Relaxed crystal structures

W2SiO6 (Fddd), relaxed in r2SCAN:
{"group": "Fddd", "origin": 2, "cell": {"a": 6.196, "b": 6.66, "c": 16.831}, "sites": [["W", "16g", 0.125, 0.125, 0.5329], ["Si", "8a", 0.125, 0.125, 0.125], ["O", "16e", 0.4106, 0.125, 0.125], ["O", "32h", 0.098, 0.3165, 0.0478]]}

W2SiO6 (P-1), relaxed in r2SCAN:
{"group": "P-1", "cell": {"a": 5.029, "b": 7.535, "c": 5.78, "alpha": 78.99, "beta": 90.19, "gamma": 69.65}, "sites": [["W", "2i", 0.1697, 0.8235, 0.8821], ["W", "2i", 0.1577, 0.8383, 0.4475], ["Si", "2i", 0.2446, 0.4179, 0.2752], ["O", "2i", 0.2208, -0.0142, 0.1202], ["O", "2i", 0.2714, 0.0112, 0.6354], ["O", "2i", 0.1187, 0.6559, 0.206], ["O", "2i", 0.0319, 0.6588, 0.708], ["O", "2i", 0.5638, 0.6655, 0.9335], ["O", "2i", 0.5603, 0.665, 0.4825]]}

WO2 (P63/mmc), no spin, relaxed in r2SCAN:
{"group": "P6_3/mmc", "cell": {"a": 2.816, "c": 10.451}, "sites": [["W", "2c", "1/3", "2/3", 0.25], ["O", "4f", "1/3", "2/3", 0.6328]]}

WO2 (P21/m), no spin, relaxed in r2SCAN:
{"group": "P2_1/m", "cell": {"a": 5.011, "b": 2.928, "c": 5.104, "beta": 90.09}, "sites": [["W", "2e", 0.2124, 0.25, -0.0061], ["O", "2e", 0.8917, 0.25, 0.259], ["O", "2e", 0.4118, 0.75, 0.1868]]}

W2SiO6 (Cm), relaxed in r2SCAN:
{"group": "Cm", "cell": {"a": 4.901, "b": 8.495, "c": 31.868, "beta": 91.28}, "sites": [["W", "2a", 0, 0, 0], ["W", "2a", 0.0471, 0, 0.3272], ["W", "2a", 0.3567, 0, 0.1636], ["W", "2a", 0.4039, 0, 0.4908], ["W", "4b", 0, 0.3334, 0], ["W", "4b", 0.0471, 0.3333, 0.3272], ["W", "4b", 0.3567, 0.3333, 0.1636], ["W", "4b", 0.4042, 0.3334, 0.4908], ["Si", "2a", 0.1502, 0, 0.7722], ["Si", "2a", 0.6419, 0, 0.7151], ["Si", "4b", 0.084, 0.3359, 0.6344], ["Si", "4b", 0.1159, 0.1641, 0.8529], ["O", "2a", 0.0154, 0, 0.8727], ["O", "2a", 0.0178, 0, 0.1253], ["O", "2a", 0.0289, 0, 0.2019], ["O", "2a", 0.0653, 0, 0.4524], ["O", "2a", 0.0761, 0, 0.5291], ["O", "2a", 0.3279, 0, 0.9617], ["O", "2a", 0.3388, 0, 0.0384], ["O", "2a", 0.3749, 0, 0.2889], ["O", "2a", 0.386, 0, 0.3655], ["O", "2a", 0.4592, 0, 0.7562], ["O", "2a", 0.4775, 0, 0.6147], ["O", "2a", 0.9555, 0, 0.7311], ["O", "4b", 0.0178, 0.3333, 0.1253], ["O", "4b", 0.0289, 0.3333, 0.2019], ["O", "4b", 0.0651, 0.3334, 0.4525], ["O", "4b", 0.0764, 0.3331, 0.5291], ["O", "4b", 0.0828, 0.3482, 0.6854], ["O", "4b", 0.0997, 0.1517, 0.8019], ["O", "4b", 0.3278, 0.3332, 0.9617], ["O", "4b", 0.339, 0.3334, 0.0383], ["O", "4b", 0.3749, 0.3333, 0.2889], ["O", "4b", 0.386, 0.3333, 0.3655], ["O", "4b", 0.3903, 0.3057, 0.6192], ["O", "4b", 0.4266, 0.1943, 0.8681]]}

W2SiO6 (P21), relaxed in r2SCAN:
{"group": "P2_1", "cell": {"a": 6.935, "b": 5.525, "c": 21.428, "beta": 98.84}, "sites": [["Si", "2a", 0.9812, 0.5088, 0.9609], ["Si", "2a", 0.4819, 0, 0.9602], ["Si", "2a", 0.1886, 0.2517, 0.8746], ["Si", "2a", 0.6879, 0.7557, 0.8696], ["W", "2a", 0.8726, 0.0276, 0.7495], ["W", "2a", 0.8747, 0.4696, 0.749], ["W", "2a", 0.3705, 0.2813, 0.7449], ["W", "2a", 0.3697, 0.7317, 0.7402], ["W", "2a", 0.2864, 0.0275, 0.5792], ["W", "2a", 0.2888, 0.4722, 0.5796], ["W", "2a", 0.7889, 0.2212, 0.5815], ["W", "2a", 0.791, 0.7722, 0.5877], ["O", "2a", 0.9795, 0.2579, -0.0002], ["O", "2a", 0.5178, 0.2506, -0.0001], ["O", "2a", 0.1548, 0.4822, 0.9181], ["O", "2a", 0.7715, 0.5325, 0.9151], ["O", "2a", 0.2607, 0.023, 0.92], ["O", "2a", 0.6587, 0.9794, 0.9173], ["O", "2a", 0.9708, 0.2316, 0.8277], ["O", "2a", 0.8502, 0.7654, 0.8177], ["O", "2a", 0.3635, 0.2792, 0.8337], ["O", "2a", 0.4727, 0.7339, 0.8292], ["O", "2a", 0.1461, 0.5164, 0.7446], ["O", "2a", 0.5916, 0.4945, 0.74], ["O", "2a", 0.1659, -0.0017, 0.7441], ["O", "2a", 0.5761, 0.02, 0.7427], ["O", "2a", 0.8427, 0.2447, 0.6746], ["O", "2a", 0.8357, 0.7567, 0.6825], ["O", "2a", 0.3178, 0.2505, 0.654], ["O", "2a", 0.2541, 0.2518, 0.5047], ["O", "2a", 0.3217, 0.7438, 0.6461], ["O", "2a", 0.2583, 0.7398, 0.5131], ["O", "2a", 0.0134, -0.0045, 0.582], ["O", "2a", 0.5658, -0.0019, 0.5839], ["O", "2a", 0.9939, 0.4917, 0.5827], ["O", "2a", 0.5841, 0.4898, 0.5839]]}

W2SiO6 (C2/m), relaxed in r2SCAN:
{"group": "C2/m", "cell": {"a": 9.756, "b": 11.095, "c": 17.747, "beta": 84.8}, "sites": [["Si", "8j", 0.1424, 0.1361, 0.0913], ["Si", "8j", 0.8274, 0.1361, 0.0909], ["O", "8j", 0.1621, 0.1393, 0.0001], ["O", "8j", 0.2299, 0.2501, 0.1214], ["O", "8j", -0.0198, 0.1555, 0.1187], ["O", "4i", 0.1877, 0, 0.1173], ["O", "4i", 0.7732, 0, 0.1169], ["W", "4i", 0.1905, 0, 0.3515], ["W", "4i", 0.6904, 0, 0.3517], ["W", "8j", 0.1904, 0.25, 0.3517], ["W", "8j", 0.4404, 0.125, 0.3516], ["W", "8j", 0.9404, 0.125, 0.3517], ["O", "4i", 0.8683, 0, 0.2821], ["O", "4i", 0.3684, 0, 0.282], ["O", "8j", 0.3682, 0.2501, 0.2821], ["O", "8j", 0.1182, 0.1251, 0.2819], ["O", "8j", 0.6183, 0.1249, 0.2821], ["O", "4i", 0.8454, 0, 0.4213], ["O", "4i", 0.3453, 0, 0.4212], ["O", "8j", 0.3453, 0.25, 0.4213], ["O", "8j", 0.0954, 0.1249, 0.4212], ["O", "8j", 0.5953, 0.125, 0.4213]]}

W2SiO6 (P-3m1), relaxed in r2SCAN:
{"group": "P-3m1", "cell": {"a": 5.542, "c": 17.629}, "sites": [["Si", "2d", "1/3", "2/3", 0.0915], ["Si", "2d", "1/3", "2/3", 0.9088], ["O", "2d", "1/3", "2/3", 0.0001], ["O", "6i", 0.5001, 0.4999, 0.1179], ["W", "6i", 0.1666, 0.8334, 0.3507], ["W", "2d", "1/3", "2/3", 0.6492], ["O", "6i", 0.8333, 0.1667, 0.2805], ["O", "2d", "1/3", "2/3", 0.2803], ["O", "6i", 0.8334, 0.1666, 0.4209], ["O", "2d", "1/3", "2/3", 0.4208]]}

W2SiO6 (Pnma), relaxed in r2SCAN:
{"group": "Pbnm", "cell": {"a": 5.031, "b": 9.77, "c": 8.207}, "sites": [["W", "8d", 0.904, 0.1468, 0.0983], ["Si", "4c", 0.3822, 0.9502, 0.25], ["O", "4c", 0.679, 0.0161, 0.25], ["O", "4c", 0.4135, 0.7826, 0.25], ["O", "8d", 0.2126, 0.9932, 0.088], ["O", "8d", 0.608, 0.2545, 0.0664]]}

W2SiO6 (R3m), relaxed in r2SCAN:
{"group": "R3m", "cell": {"a": 5.635, "c": 25.975}, "sites": [["W", "9b", 0.1487, 0.8513, 0], ["W", "3a", 0, 0, 0.5759], ["Si", "3a", 0, 0, 0.7415], ["Si", "3a", 0, 0, 0.8655], ["O", "3a", 0, 0, 0.9436], ["O", "3a", 0, 0, 0.3706], ["O", "3a", 0, 0, 0.8021], ["O", "9b", 0.5076, 0.4924, 0.9582], ["O", "9b", 0.8248, 0.1752, 0.0525], ["O", "9b", 0.8319, 0.1681, 0.8736]]}

SiO2 (C2/m), no spin, relaxed in r2SCAN:
{"group": "C2/m", "cell": {"a": 10.217, "b": 10.228, "c": 7.417, "beta": 101.65}, "sites": [["Si", "8j", 0.1788, 0.1458, 0.2218], ["Si", "8j", 0.8863, 0.1458, 0.2217], ["O", "8j", 0.1484, 0.1499, 0], ["O", "8j", 0.2939, 0.2504, 0.3016], ["O", "8j", 0.0427, 0.1815, 0.2916], ["O", "4i", 0.2279, 0, 0.2886], ["O", "4i", 0.8574, 0, 0.2894]]}

W2SiO6 (Cm), relaxed in r2SCAN+rVV10:
{"group": "Cm", "cell": {"a": 4.887, "b": 8.478, "c": 30.598, "beta": 91.37}, "sites": [["W", "2a", 0, 0, 0], ["W", "2a", 0.0483, 0, 0.3244], ["W", "2a", 0.357, 0, 0.1622], ["W", "2a", 0.4054, 0, 0.4866], ["W", "4b", -0.0003, 0.3335, 0.0001], ["W", "4b", 0.0483, 0.3333, 0.3244], ["W", "4b", 0.357, 0.3333, 0.1622], ["W", "4b", 0.4054, 0.3334, 0.4866], ["Si", "2a", 0.8807, 0, 0.7738], ["Si", "2a", 0.372, 0, 0.7153], ["Si", "4b", 0.7844, 0.3357, 0.6318], ["Si", "4b", 0.8184, 0.1643, 0.8573], ["O", "2a", 0.9291, 0, 0.8776], ["O", "2a", 0.0176, 0, 0.1223], ["O", "2a", 0.0295, 0, 0.2022], ["O", "2a", 0.0662, 0, 0.4466], ["O", "2a", 0.0777, 0, 0.5265], ["O", "2a", 0.3275, 0, 0.9601], ["O", "2a", 0.339, 0, 0.04], ["O", "2a", 0.3757, 0, 0.2844], ["O", "2a", 0.3876, 0, 0.3643], ["O", "2a", 0.1944, 0, 0.7588], ["O", "2a", 0.3887, 0, 0.6114], ["O", "2a", 0.6902, 0, 0.7303], ["O", "4b", 0.0176, 0.3333, 0.1223], ["O", "4b", 0.0295, 0.3333, 0.2022], ["O", "4b", 0.066, 0.3334, 0.4466], ["O", "4b", 0.0781, 0.3332, 0.5266], ["O", "4b", 0.8066, 0.3475, 0.6849], ["O", "4b", 0.8244, 0.1526, 0.8043], ["O", "4b", 0.3271, 0.333, 0.9601], ["O", "4b", 0.3392, 0.3334, 0.04], ["O", "4b", 0.3757, 0.3333, 0.2844], ["O", "4b", 0.3876, 0.3333, 0.3643], ["O", "4b", 0.472, 0.3076, 0.616], ["O", "4b", 0.5108, 0.1925, 0.8731]]}

W2SiO6 (C2/m), relaxed in r2SCAN+rVV10:
{"group": "C2/m", "cell": {"a": 9.735, "b": 11.08, "c": 17.05, "beta": 84.59}, "sites": [["Si", "8j", 0.1419, 0.1359, 0.0952], ["Si", "8j", 0.8263, 0.1358, 0.0945], ["O", "8j", 0.1617, 0.1395, 0.0003], ["O", "8j", 0.229, 0.2501, 0.1263], ["O", "8j", 0.9792, 0.1541, 0.1238], ["O", "4i", 0.1887, 0, 0.1219], ["O", "4i", 0.7703, 0, 0.1212], ["W", "4i", 0.1903, 0, 0.3528], ["W", "4i", 0.6902, 0, 0.353], ["W", "8j", 0.1902, 0.2501, 0.353], ["W", "8j", 0.4402, 0.125, 0.3529], ["W", "8j", 0.9402, 0.125, 0.3531], ["O", "4i", 0.8688, 0, 0.2805], ["O", "4i", 0.3687, 0, 0.2802], ["O", "8j", 0.3684, 0.25, 0.2806], ["O", "8j", 0.1185, 0.1252, 0.2803], ["O", "8j", 0.6187, 0.1249, 0.2804], ["O", "4i", 0.8447, 0, 0.4256], ["O", "4i", 0.3446, 0, 0.4254], ["O", "8j", 0.3446, 0.2499, 0.4256], ["O", "8j", 0.0947, 0.1249, 0.4254], ["O", "8j", 0.5945, 0.125, 0.4255]]}

W2SiO6 (P21/c), relaxed in r2SCAN:
{"group": "P2_1/c", "cell": {"a": 18.004, "b": 4.933, "c": 9.624, "beta": 102.34}, "sites": [["W", "4e", 0.0482, 0.0098, 0.384], ["W", "4e", 0.1126, 0.5046, 0.6819], ["W", "4e", 0.2068, 0.0015, 0.9476], ["W", "4e", 0.2757, 0.5144, 0.2526], ["Si", "4e", 0.3369, 0.0329, 0.4632], ["Si", "4e", 0.4513, 0.6219, 0.2005], ["O", "4e", 0.0222, 0.2175, 0.2023], ["O", "4e", 0.0483, 0.6973, 0.0743], ["O", "4e", 0.1128, 0.1986, 0.9892], ["O", "4e", 0.1381, 0.7164, 0.8631], ["O", "4e", 0.1817, 0.2113, 0.7658], ["O", "4e", 0.209, 0.6954, 0.6414], ["O", "4e", 0.2759, 0.1809, 0.5497], ["O", "4e", 0.299, 0.7272, 0.4357], ["O", "4e", 0.334, 0.1993, 0.32], ["O", "4e", 0.3713, 0.6906, 0.2414], ["O", "4e", 0.4248, 0.0103, 0.5418], ["O", "4e", 0.4987, 0.6015, 0.6973]]}

W2SiO6 (P1), no spin, relaxed in r2SCAN:
{"group": "P1", "cell": {"a": 4.719, "b": 7.528, "c": 24.468, "alpha": 85.33, "beta": 100.09, "gamma": 90.26}, "sites": [["W", "1a", 0.801, 0.257, 0.0596], ["W", "1a", 0.1914, 0.7391, 0.9379], ["W", "1a", 0.8018, 0.757, 0.0591], ["W", "1a", 0.1907, 0.2388, 0.9385], ["W", "1a", 0.3341, 0.1265, 0.0926], ["W", "1a", 0.6588, 0.8695, 0.9048], ["W", "1a", 0.3308, 0.6267, 0.0923], ["W", "1a", 0.662, 0.3692, 0.9053], ["W", "1a", 0.9372, 0.6425, 0.2125], ["W", "1a", 0.0561, 0.3532, 0.7853], ["W", "1a", 0.9466, 0.1436, 0.2134], ["W", "1a", 0.0459, 0.8527, 0.7839], ["W", "1a", 0.4781, 0.5098, 0.2476], ["W", "1a", 0.5141, 0.486, 0.7501], ["W", "1a", 0.4698, 0.0115, 0.2473], ["W", "1a", 0.5228, 0.9849, 0.7501], ["Si", "1a", -0.0086, 0.5747, 0.3452], ["Si", "1a", 0.999, 0.4225, 0.6526], ["Si", "1a", 0.0814, 0.9725, 0.3439], ["Si", "1a", 0.9089, 0.0246, 0.6529], ["Si", "1a", 0.2335, 0.9585, 0.4655], ["Si", "1a", 0.2363, 0.5574, 0.4662], ["Si", "1a", 0.7998, 0.0428, 0.5328], ["Si", "1a", 0.7957, 0.4384, 0.5336], ["O", "1a", 0.4107, 0.6851, 0.0148], ["O", "1a", 0.5818, 0.3109, 0.9828], ["O", "1a", 0.1112, 0.1842, 0.0154], ["O", "1a", 0.8813, 0.8119, 0.9821], ["O", "1a", 0.6538, 0.0056, 0.0604], ["O", "1a", 0.3389, 0.9903, 0.9371], ["O", "1a", 0.951, 0.5065, 0.0601], ["O", "1a", 0.0418, 0.4896, 0.9375], ["O", "1a", 0.4802, 0.3775, 0.0916], ["O", "1a", 0.5125, 0.6185, 0.906], ["O", "1a", 0.1828, 0.8766, 0.0919], ["O", "1a", 0.81, 0.1194, 0.9057], ["O", "1a", 0.7252, 0.6968, 0.1366], ["O", "1a", 0.268, 0.2992, 0.861], ["O", "1a", 0.0209, 0.1977, 0.1369], ["O", "1a", 0.9717, 0.7983, 0.8605], ["O", "1a", 0.5521, 0.0722, 0.1695], ["O", "1a", 0.4407, 0.9239, 0.8279], ["O", "1a", 0.2544, 0.5685, 0.1695], ["O", "1a", 0.7382, 0.4272, 0.8281], ["O", "1a", 0.7959, 0.392, 0.2149], ["O", "1a", 0.1962, 0.6041, 0.7825], ["O", "1a", 0.0899, 0.8933, 0.215], ["O", "1a", 0.9023, 0.1027, 0.7828], ["O", "1a", 0.6158, 0.7654, 0.2429], ["O", "1a", 0.3757, 0.2305, 0.7544], ["O", "1a", 0.3254, 0.265, 0.2456], ["O", "1a", 0.667, 0.7311, 0.7517], ["O", "1a", 0.8669, 0.0903, 0.2934], ["O", "1a", 0.1247, 0.9091, 0.7039], ["O", "1a", 0.164, 0.5809, 0.2917], ["O", "1a", 0.8284, 0.4127, 0.7062], ["O", "1a", 0.6995, 0.4731, 0.3228], ["O", "1a", 0.2927, 0.5222, 0.6751], ["O", "1a", 0.3797, 0.9589, 0.3208], ["O", "1a", 0.6126, 0.0385, 0.6765], ["O", "1a", 0.9332, 0.7817, 0.3522], ["O", "1a", 0.0549, 0.2165, 0.6426], ["O", "1a", 0.1401, 0.0574, 0.4034], ["O", "1a", 0.8534, 0.9347, 0.5941], ["O", "1a", 0.1603, 0.4869, 0.4043], ["O", "1a", 0.8282, 0.5163, 0.5945], ["O", "1a", 0.1187, 0.7574, 0.4652], ["O", "1a", 0.6769, 0.2383, 0.5384], ["O", "1a", 0.577, 0.9508, 0.4861], ["O", "1a", 0.5791, 0.555, 0.4865], ["O", "1a", 0.0997, 0.0592, 0.5104], ["O", "1a", 0.1, 0.4374, 0.5123]]}
